Relaxed crystal structures

BaIn2 (Imma), relaxed in PBEsol:
{"group": "Imma", "cell": {"a": 5.214, "b": 8.47, "c": 8.465}, "sites": [["Ba", "4e", 0, 0.25, 0.5489], ["In", "8h", 0, 0.0679, 0.1615]]}

Ba2Pd3In (R-3m), relaxed in r2SCAN:
{"group": "R-3m", "cell": {"a": 6.092, "c": 13.266}, "sites": [["Ba", "6c", 0, 0, 0.3711], ["Pd", "9d", 0.5, 0, 0.5], ["In", "3a", 0, 0, 0]]}

Ba2Rh3In (R-3m), relaxed in r2SCAN:
{"group": "R-3m", "cell": {"a": 5.943, "c": 12.925}, "sites": [["Ba", "6c", 0, 0, 0.3712], ["Rh", "9d", 0.5, 0, 0.5], ["In", "3a", 0, 0, 0]]}

Ba2Ir3In (R-3m), relaxed in r2SCAN:
{"group": "R-3m", "cell": {"a": 5.819, "c": 13.389}, "sites": [["Ba", "6c", 0, 0, 0.3765], ["Ir", "9d", 0.5, 0, 0.5], ["In", "3a", 0, 0, 0]]}

Ba2Rh3In (P63/mmc), relaxed in r2SCAN:
{"group": "P6_3/mmc", "cell": {"a": 5.88, "c": 8.836}, "sites": [["Ba", "4f", "1/3", "2/3", 0.0684], ["Rh", "6h", 0.8291, 0.6582, 0.25], ["In", "2a", 0, 0, 0]]}

Ba3Rh5In (R-3m), relaxed in r2SCAN:
{"group": "R-3m", "cell": {"a": 5.816, "c": 39.38}, "sites": [["Ba", "6c", 0, 0, 0.2359], ["Ba", "6c", 0, 0, 0.319], ["Ba", "6c", 0, 0, 0.459], ["Rh", "3a", 0, 0, 0], ["Rh", "9d", 0.5, 0, 0.5], ["Rh", "18h", 0.1649, 0.8351, 0.0543], ["In", "6c", 0, 0, 0.1097]]}

Ba3Rh5In (P-3m1), relaxed in r2SCAN:
{"group": "P-3m1", "cell": {"a": 5.807, "c": 13.119}, "sites": [["Ba", "2c", 0, 0, 0.375], ["Ba", "2d", "1/3", "2/3", 0.0363], ["Ba", "2d", "1/3", "2/3", 0.2881], ["Rh", "1a", 0, 0, 0], ["Rh", "3f", 0.5, 0, 0.5], ["Rh", "6i", 0.8338, 0.1662, 0.1631], ["In", "2d", "1/3", "2/3", 0.6693]]}

Ba2Ru3In (R-3m), relaxed in r2SCAN:
{"group": "R-3m", "cell": {"a": 5.715, "c": 14.144}, "sites": [["Ba", "6c", 0, 0, 0.378], ["Ru", "9d", 0.5, 0, 0.5], ["In", "3a", 0, 0, 0]]}

Ba2In (Pnma), relaxed in r2SCAN:
{"group": "Pnma", "cell": {"a": 8.241, "b": 5.926, "c": 10.975}, "sites": [["Ba", "4c", 0.5199, 0.25, 0.69], ["Ba", "4c", 0.6731, 0.25, 0.0752], ["In", "4c", 0.2359, 0.25, 0.1045]]}
